Relaxed structures: amorphous Sb39Ge23Se38

A learned potential made each cell by melting and quenching, and DFT then relaxed it at 0 K.

A cell of the glass, with its volume free (Ge22Sb38Se37), relaxed in r2SCAN+rVV10:
97
Lattice="14.1379 0 0 0 14.1379 0 0 0 14.1379" pbc="T T T"
Se 8.379 2.653 0.104
Se 1.368 10.367 0.446
Sb 10.694 10.8 0.367
Sb 13.663 13.365 0.443
Sb 5.486 0.704 0.463
Sb 10.883 6.585 0.536
Se 4.916 3.278 0.668
Se 3.04 13.833 0.773
Ge 6.966 8.828 0.948
Sb 8.892 12.968 1.007
Sb 0.235 5.143 1.128
Sb 4.992 6.839 1.114
Se 12.175 1.319 1.254
Sb 5.893 11.254 1.473
Se 13.293 7.539 1.848
Ge 10.086 3.332 1.888
Ge 3.344 10.261 1.863
Se 9.094 8.758 1.963
Se 12.418 11.005 2.372
Ge 10.604 0.107 2.616
Se 3.324 8.007 2.678
Se 8.754 5.185 2.947
Ge 5.001 4.342 2.974
Se 2.524 4.683 3.14
Ge 2.953 13.554 3.132
Se 1.033 0.893 3.496
Se 9.382 1.774 3.752
Se 2.439 11.359 3.859
Se 5.031 0.15 3.999
Se 6.713 11.393 3.957
Ge 11.836 12.672 3.996
Se 12.444 4.492 4.167
Ge 13.003 6.797 4.17
Ge 4.693 2.43 4.648
Ge 10.255 5.408 4.798
Se 11.016 7.734 5.019
Sb 2.065 2.891 5.059
Se 0.981 7.339 5.141
Sb 7.374 9.16 5.138
Ge 13.757 13.772 5.127
Se 7.073 5.68 5.617
Sb 9.974 12.103 5.835
Se 4.927 8.644 5.997
Se 13.309 10.267 6.028
Ge 6.246 2.553 6.656
Sb 9.782 0.673 6.833
Sb 12.641 1.367 6.822
Sb 1.224 12.46 6.821
Se 2.773 0.519 6.963
Sb 5.074 12.432 6.968
Sb 8.992 4.543 7.109
Sb 3.197 5.209 7.133
Ge 5.499 6.585 7.146
Ge 0.219 8.429 7.156
Se 6.668 0.26 7.433
Ge 11.902 11.493 7.571
Sb 7.131 10.387 7.785
Se 12.77 6.919 8.125
Se 0.83 3.323 8.262
Se 4.532 3.349 8.454
Sb 2.366 9.266 8.543
Sb 9.204 7.038 8.621
Sb 13.388 13.449 8.728
Se 11.487 3.561 8.828
Ge 2.519 1.79 9.083
Se 11.039 10.01 9.225
Ge 9.119 11.468 9.303
Se 4.314 12.577 9.501
Sb 2.72 6.635 9.562
Sb 6.502 7.121 9.564
Sb 10.137 13.926 9.61
Sb 7.749 3.017 9.857
Ge 0.066 6.322 9.924
Sb 13.719 3.781 10.515
Sb 5.281 10.383 10.528
Sb 0.549 10.07 10.671
Sb 7.711 0.266 11.134
Sb 10.282 3.517 11.128
Ge 9.983 6.201 11.082
Sb 1.894 13.74 11.241
Sb 6.03 4.788 11.281
Sb 7.811 11.362 11.634
Se 2.079 4.436 11.924
Ge 14.021 7.781 11.872
Sb 4.181 1.29 12.032
Sb 11.389 8.22 12.304
Ge 2.109 11.294 12.507
Se 0.164 1.03 12.657
Se 7.299 8.533 12.698
Se 12.318 12.18 12.738
Se 4.473 11.331 12.817
Sb 8.083 5.998 12.999
Se 3.733 7.511 12.978
Sb 9.818 0.74 13.147
Ge 1.571 6.475 13.259
Se 12.48 4.636 13.519
Sb 2.277 2.569 13.848

A cell of the glass, with its volume free (Ge23Sb38Se37), relaxed in r2SCAN+rVV10:
98
Lattice="14.188 0 0 0 14.188 0 0 0 14.188" pbc="T T T"
Se 0.106 7.309 0.612
Ge 2.067 5.854 0.854
Ge 10.949 7.903 1.076
Sb 0.679 0.321 1.261
Ge 11.122 5.153 1.333
Se 1.259 3.62 1.464
Se 13.236 12.428 1.492
Ge 10.83 1.061 1.585
Se 9.382 3.035 1.632
Sb 9.561 12.885 1.704
Sb 6.733 13.839 1.717
Se 8.728 8.785 1.828
Sb 7.35 6.252 1.883
Se 5.343 3.941 2.043
Sb 3.569 0.531 2.212
Sb 5.728 11.14 2.321
Ge 0.813 10.723 2.519
Ge 3.885 5.762 2.685
Sb 13.345 4.434 2.846
Sb 12.864 8.963 2.763
Se 3.385 12.249 2.935
Se 5.416 7.571 3.017
Ge 12.326 2.042 3.414
Se 10.888 6.173 3.745
Se 2.585 8.873 3.869
Ge 8.919 3.183 4.048
Sb 0.531 7.189 4.189
Se 14.054 0.64 4.34
Sb 12.354 12.639 4.252
Ge 9.081 8.901 4.379
Sb 8.45 5.764 4.538
Se 7.34 1.545 4.567
Ge 5.479 3.374 4.602
Se 3.73 1.491 4.71
Ge 1.748 3.192 4.676
Se 11.325 9.89 4.711
Se 3.147 5.298 4.925
Se 0.254 11.308 4.919
Se 6.196 12.479 5.185
Se 10.966 2.716 5.308
Sb 8.531 11.472 5.505
Ge 3.263 9.517 6.128
Sb 9.625 14.145 6.108
Se 5.606 8.952 6.313
Sb 13.758 8.186 6.707
Sb 2.729 12.146 6.704
Se 11.801 13.019 7.076
Sb 13.295 1.124 7.204
Se 1.3 3.244 7.245
Sb 6.346 5.789 7.312
Sb 12.484 5.739 7.54
Se 9.194 7.958 7.503
Se 4.959 3.631 7.813
Sb 5.35 12.863 7.759
Ge 8.458 10.194 7.901
Sb 2.143 7.965 7.992
Ge 6.022 10.319 8.264
Se 8.5 0.442 8.442
Sb 2.779 1.388 8.476
Se 8.4 4.513 8.497
Sb 1.379 10.75 8.857
Se 11.688 2.619 9.146
Sb 0.553 13.945 9.209
Sb 12.265 10.295 9.291
Sb 11.15 7.597 9.427
Sb 0.398 5.326 9.489
Ge 6.806 2.891 9.746
Se 9.697 11.086 9.729
Ge 3.826 4.785 9.801
Ge 7.15 6.39 9.856
Ge 10.133 1.07 10.165
Sb 5.041 9.08 10.41
Se 4.206 13.146 10.442
Sb 14.051 2.687 10.702
Se 2.943 2.576 10.779
Ge 3.174 11.012 10.816
Sb 10.486 4.638 11.276
Se 5.893 4.736 11.258
Se 13.184 6.735 11.314
Sb 9.116 8.352 11.534
Sb 6.79 13.122 11.477
Sb 11.689 13.57 11.618
Se 8.881 2.56 11.667
Ge 13.245 10.574 11.912
Ge 2.817 7.646 11.967
Sb 6.659 10.383 12.371
Ge 0.379 8.361 12.542
Se 2.622 5.367 12.792
Se 9.069 6.142 12.935
Sb 12.711 3.975 13.017
Sb 9.534 12.331 13.067
Sb 11.015 9.824 13.225
Se 2.013 13.844 13.238
Sb 2.156 11.264 13.361
Se 6.092 0.37 13.489
Sb 12.472 1.216 13.666
Se 4.041 8.203 14.053
Ge 4.637 10.55 14.12

A cell of the glass, with its volume free (Ge23Sb40Se39), relaxed in r2SCAN+rVV10:
102
Lattice="14.4501 0 0 0 14.4501 0 0 0 14.4501" pbc="T T T"
Sb 2.533 10.248 0.305
Ge 9.9 6.6 0.41
Ge 11.908 8.018 0.439
Se 6.421 5.837 0.484
Se 10.772 0.446 0.552
Sb 4.278 4.454 0.635
Se 12.979 11.77 0.605
Se 1.821 2.075 0.863
Ge 11.17 10.298 0.867
Ge 14.084 5.327 1.083
Se 4.156 14.125 1.295
Sb 7.958 3.179 1.354
Sb 4.668 8.679 1.503
Sb 10.657 4.342 1.677
Sb 2.659 6.586 1.832
Sb 7.815 11.839 1.754
Ge 2.889 12.255 2.029
Sb 8.429 8.112 2.142
Ge 9.396 13.975 2.271
Ge 0.793 3.592 2.396
Se 0.795 13.242 2.585
Sb 12.836 7.084 2.706
Se 4.657 2.873 2.781
Se 0.304 8.85 2.895
Se 8.077 1.25 3.178
Se 13.332 2.453 3.354
Sb 10.319 10.106 3.364
Se 11.11 13.463 3.935
Se 4.407 9.273 4.058
Sb 13.289 10.63 4.085
Ge 3.748 11.55 4.235
Se 3.733 6.09 4.367
Sb 1.556 0.428 4.47
Ge 2.018 4.317 4.545
Ge 5.43 4.356 4.477
Se 7.809 4.528 4.469
Ge 8.476 6.845 4.518
Se 5.774 12.793 4.521
Sb 4.404 0.456 5.326
Ge 13.182 3.826 5.295
Se 0.165 5.718 5.292
Se 10.932 4.447 5.481
Sb 10.882 7.024 5.723
Sb 7.201 10.123 5.893
Sb 9.633 13.41 6.116
Se 7.01 7.561 6.26
Se 0.523 13.336 6.257
Se 13.468 9.426 6.399
Ge 2.482 11.944 6.414
Sb 2.738 2.936 6.804
Se 5.212 3.757 6.75
Se 2.744 8.213 6.855
Se 9.63 10.864 6.887
Se 13.589 2.341 7.11
Ge 1.222 9.984 7.272
Se 11.615 13.825 7.737
Sb 3.745 13.903 7.942
Sb 6.519 13.217 8.125
Sb 5.663 10.485 8.34
Se 9.924 2.716 8.368
Sb 9.932 7.179 8.458
Sb 1.325 4.809 8.569
Sb 8.392 4.753 8.643
Ge 12.174 3.551 8.691
Sb 12.617 6.258 8.897
Ge 2.822 6.997 8.896
Sb 12.373 9.734 9.355
Se 5.145 6.905 9.469
Sb 10.733 12.138 9.534
Se 5.976 2.92 9.875
Sb 0.747 10.448 9.878
Ge 3.771 1.881 9.956
Se 0.87 14.405 9.996
Sb 7.726 10.321 10.384
Se 12.482 2.269 10.699
Se 1.582 8.098 10.652
Sb 6.71 13.045 10.99
Sb 2.199 3.805 11.088
Se 3.621 11.561 11.087
Ge 0.312 1.917 11.365
Se 8.723 4.57 11.359
Sb 8.681 0.698 11.468
Ge 2.407 13.584 11.622
Sb 12.158 5.79 11.728
Se 12.086 13.376 11.744
Se 11.485 9.703 11.849
Ge 6.359 4.1 11.969
Sb 4.965 6.553 12.087
Se 3.951 0.794 12.208
Sb 9.514 7.005 12.167
Sb 6.554 8.975 12.725
Ge 13.463 11.42 12.654
Sb 13.578 8.041 12.827
Ge 10.067 13.573 13.134
Ge 4.637 10.934 13.236
Sb 6.868 1.78 13.492
Se 1.086 13.184 13.559
Se 1.067 6.201 13.845
Sb 9.138 11.116 13.778
Sb 14.258 1.031 13.942
Se 12.539 3.912 14.325
Sb 6.02 13.137 14.278

A cell of the glass, with its volume free (Ge23Sb38Se37), relaxed in r2SCAN+rVV10:
98
Lattice="14.1282 0 0 0 14.1282 0 0 0 14.1282" pbc="T T T"
Sb 2.933 5.543 0.351
Sb 12.349 10.8 0.568
Sb 9.475 11.352 0.622
Sb 7.017 1.6 0.687
Se 10.96 3.458 0.741
Sb 3.059 1.843 1.443
Se 13.559 6.002 1.516
Ge 3.287 13.216 1.475
Se 0.89 12.611 1.58
Ge 14.113 0.766 1.666
Sb 10.918 5.781 2.019
Ge 6.496 6.524 2.011
Se 11.752 14.066 2.079
Ge 0.538 3.563 2.472
Sb 7.799 8.819 2.479
Sb 7.04 12.744 2.482
Se 1.316 9.112 2.626
Sb 5.362 10.36 2.575
Ge 11.153 2.12 2.742
Sb 5.374 2.437 3.005
Se 7.832 4.804 2.962
Se 4.301 6.829 3.059
Se 11.718 8.959 3.19
Ge 13.732 7.637 3.262
Se 9.138 1.895 3.99
Se 3.341 13.116 4.018
Se 12.674 3.332 4.084
Sb 9.238 11.571 4.065
Ge 5.537 14.106 4.261
Ge 1.676 0.921 4.449
Ge 4.273 4.781 4.428
Se 1.91 4.476 4.527
Sb 1.345 10.413 4.919
Sb 8.066 6.663 5.217
Ge 4.79 8.356 5.195
Se 13.665 6.481 5.336
Sb 12.416 10.342 5.347
Sb 10.104 14.118 5.485
Se 14.101 13.669 5.64
Se 2.524 8.407 6.102
Se 3.188 1.792 6.386
Se 9.82 5.085 6.364
Sb 12.606 1.401 6.639
Sb 5.505 5.969 6.591
Ge 8.382 10.838 6.556
Ge 6.006 13.606 6.641
Ge 12.502 8.055 6.746
Se 6.003 11.208 6.769
Se 8.589 8.548 7.137
Ge 8.145 0.542 7.254
Sb 7.168 3.052 7.497
Sb 1.125 2.978 7.62
Ge 10.935 6.553 7.94
Sb 1.932 12.015 7.936
Sb 2.491 5.528 8.168
Sb 4.02 0.131 8.328
Se 11.875 11.751 8.48
Se 12.615 4.872 8.578
Se 13.757 8.599 8.703
Ge 9.485 11.625 8.741
Ge 12.543 14.045 8.886
Se 5.45 2.287 9.206
Se 3.473 8.621 9.27
Ge 0.216 6.37 9.382
Se 8.74 13.809 9.37
Sb 8.966 3.916 9.639
Se 7.572 6.13 9.675
Ge 0.673 13.595 9.684
Se 1.566 1.748 9.847
Ge 9.662 7.372 10.043
Sb 6.77 9.55 10.016
Se 11.58 1.461 10.439
Sb 2.976 10.881 10.367
Se 5.952 11.966 10.431
Sb 4.03 5.005 10.531
Sb 9.385 10.061 11.062
Ge 3.629 7.497 11.367
Se 0.594 10.283 11.369
Se 7.855 2.596 11.626
Se 3.962 0.119 12.01
Se 10.432 5.907 11.95
Sb 14.106 6.024 12.026
Sb 2.023 3.958 12.254
Sb 0.828 12.793 12.342
Se 12.345 12.289 12.373
Se 9.002 12.577 12.516
Sb 5.807 8.464 12.581
Sb 11.493 0.622 12.915
Sb 5.94 12.744 12.964
Sb 4.649 2.291 13.248
Sb 1.767 7.975 13.185
Se 13.975 1.404 13.346
Se 12.292 8.66 13.267
Sb 8.214 4.022 13.744
Sb 5.717 5.76 13.704
Ge 10.357 7.356 13.889
Ge 8.443 8.986 13.96
Sb 4.274 10.518 14.032

A cell of the glass, with its volume free (Ge23Sb40Se39), relaxed in r2SCAN+rVV10:
102
Lattice="14.4294 0 0 0 14.4294 0 0 0 14.4294" pbc="T T T"
Se 7.115 0.228 0.244
Sb 11.258 4.357 0.433
Ge 9.332 1.057 0.479
Ge 11.581 11.4 0.462
Sb 2.59 5.669 0.665
Sb 14.212 12.877 0.831
Ge 13.405 7.592 1.234
Ge 4.43 9.87 1.588
Se 3.248 1.94 1.657
Sb 13.605 2.658 1.671
Se 8.765 2.976 1.702
Sb 4.202 12.634 1.698
Sb 0.75 9.566 1.797
Se 10.537 13.97 1.857
Sb 2.921 7.79 2.61
Se 11.469 10.17 2.551
Sb 9.077 7.155 2.733
Se 5.856 4.318 2.846
Sb 11.734 6.024 2.764
Sb 7.565 11.87 2.868
Ge 1.296 1.704 3.002
Ge 12.047 1.023 3.121
Se 6.27 9.618 3.153
Ge 0.694 13.705 3.193
Sb 6.057 1.076 3.924
Se 0.778 5.702 3.87
Sb 2.854 12.442 4.204
Ge 4.336 5.62 4.306
Se 10.744 2.51 4.436
Sb 7.892 4.952 4.445
Sb 9.976 11.245 4.405
Se 13.123 13.838 4.529
Ge 1.349 3.517 4.763
Se 6.631 13.105 4.977
Sb 3.426 0.791 5.133
Sb 8.742 8.749 5.107
Sb 0.742 9.605 5.137
Sb 13.593 7.107 5.486
Ge 9.344 0.873 5.755
Se 3.455 3.74 5.823
Se 6.169 6.367 5.804
Se 7.183 2.112 6.034
Se 2.984 8.653 6.134
Se 14.295 2.692 6.442
Sb 4.998 10.392 6.421
Se 0.702 12.934 7.045
Sb 11.496 4.135 7.117
Sb 10.641 7.717 7.055
Se 9.272 5.52 7.404
Sb 8.413 11.377 7.47
Ge 11.821 0.158 7.597
Sb 4.516 0.602 7.8
Se 12.301 10.506 7.792
Sb 0.466 10.424 7.923
Se 10.153 2.008 7.977
Sb 0.232 6.919 8.198
Sb 3.629 6.367 8.409
Sb 4.025 12.294 8.427
Sb 0.833 4.005 8.52
Ge 5.216 8.56 8.574
Ge 9.09 9.115 8.741
Se 5.203 4.305 8.793
Ge 10.121 13.034 8.785
Ge 0.67 14.017 9.151
Se 2.428 1.169 9.341
Ge 6.562 12.148 9.267
Se 7.298 7.721 9.514
Se 13.083 0.711 9.697
Se 12.541 6.775 9.718
Sb 12.608 4.141 9.861
Ge 11.528 11.372 9.926
Sb 7.291 2.015 10.054
Se 4.011 9.568 10.482
Sb 8.214 13.78 10.607
Se 10.206 9.537 10.849
Se 1.071 12.299 10.786
Ge 4.541 3.989 11.038
Sb 2.421 6.972 11.059
Ge 6.031 10.65 11.134
Se 9.62 5.141 11.237
Se 2.254 4.359 11.565
Se 5.246 1.836 11.71
Sb 13.216 11.815 11.917
Ge 8.668 3.112 12.096
Se 5.86 5.716 12.088
Sb 14.014 8.868 12.163
Sb 7.691 9.034 12.464
Se 5.188 12.386 12.579
Se 10.39 1.505 12.811
Ge 7.448 12.897 13.122
Se 13.33 4.644 13.182
Ge 4.037 6.883 13.21
Sb 2.404 1.232 13.709
Sb 9.283 6.134 13.667
Se 1.61 9.599 13.673
Sb 13.947 0.979 13.841
Ge 0.28 6.509 13.822
Se 12.071 8.909 14.016
Sb 2.344 12.736 13.958
Se 8.456 10.938 14.147
Sb 7.206 4.072 14.192
Se 5.563 8.489 14.187

A cell of the glass, with its volume free (Ge23Sb38Se37), relaxed in r2SCAN+rVV10:
98
Lattice="14.2877 0 0 0 14.2877 0 0 0 14.2877" pbc="T T T"
Se 8.824 10.363 0.048
Se 10.272 7.419 0.529
Se 3.898 3.234 0.614
Sb 11.167 13.85 0.576
Sb 1.36 3.943 0.65
Sb 13.553 8.713 0.717
Ge 4.14 13.859 0.778
Ge 8.023 6.466 0.879
Sb 0.179 1.38 1.098
Ge 6.317 8.301 1.099
Se 4.63 11.512 1.109
Sb 8.39 0.003 1.358
Sb 10.992 11.078 1.475
Se 4.595 7.076 2.321
Sb 8.121 4.491 2.697
Se 13.881 6.913 2.734
Sb 11.037 4.951 2.773
Sb 7.227 10.12 2.883
Se 11.763 2.482 3.059
Sb 4.558 3.88 3.068
Ge 1.664 1.43 3.309
Ge 12.847 13.75 3.381
Sb 3.786 14.098 3.396
Se 13.571 11.387 3.475
Se 2.662 9.847 3.584
Se 5.597 1.573 3.676
Se 9.179 8.485 3.693
Sb 9.413 12.233 3.7
Se 2.167 3.631 4.073
Ge 9.839 1.71 4.333
Ge 5.234 7.251 4.606
Ge 13.823 7.872 4.89
Se 0.067 0.862 5.068
Sb 7.62 6.03 5.133
Se 6.777 13.139 5.137
Se 11.049 13.86 5.138
Ge 1.889 8.409 5.281
Ge 12.659 10.097 5.296
Sb 5.937 9.694 5.489
Sb 10.935 5.701 5.626
Sb 9.96 10.088 5.641
Sb 3.577 11.362 5.598
Se 3.267 6.456 5.741
Se 6.74 3.677 6.02
Se 13.473 5.924 6.248
Se 10.676 3.113 6.467
Ge 5.642 0.29 6.872
Sb 1.628 14.175 6.971
Ge 7.273 11.67 7.08
Se 2.052 9.812 7.233
Ge 8.423 3.017 7.499
Sb 13.633 11.156 7.603
Sb 2.552 2.536 7.665
Se 7.932 0.772 7.99
Sb 8.705 7.846 8.117
Se 11.125 12.339 8.232
Se 5.235 12.475 8.187
Sb 11.357 0.665 8.429
Sb 4.814 5.251 8.491
Ge 13.993 0.756 8.698
Se 0.204 3.129 8.732
Se 12.471 9.078 8.71
Se 5.103 9.261 9.052
Se 8.572 4.412 9.434
Sb 2.288 6.286 9.387
Ge 6.399 7.252 9.386
Se 8.584 10.043 9.371
Sb 11.185 4.637 9.531
Sb 3.814 1.141 9.867
Ge 10.893 10.778 10.262
Ge 3.387 8.453 10.518
Se 1.587 10.219 10.636
Sb 5.196 3.465 10.825
Se 0.116 13.953 10.788
Se 10.946 6.74 11.044
Sb 13.778 8.337 11.022
Sb 8.969 1.311 11.343
Sb 11.63 2.393 11.4
Ge 1.835 1.09 11.689
Sb 6.184 12.645 11.777
Sb 3.109 5.129 11.895
Sb 7.359 7.856 11.856
Sb 0.806 3.532 12.135
Sb 10.255 13.159 12.167
Se 12.526 9.956 12.473
Se 7.394 5.507 13.048
Sb 4.728 8.258 12.965
Ge 2.065 10.742 12.997
Sb 5.446 0.863 13.086
Ge 4.547 10.938 13.082
Ge 11.348 5.974 13.301
Se 13.66 6.475 13.618
Ge 8.119 12.522 13.615
Se 11.048 3.712 13.739
Sb 7.909 2.197 13.89
Se 0.549 12.304 13.909
Ge 1.947 14.263 13.945
Se 1.826 8.74 14.283
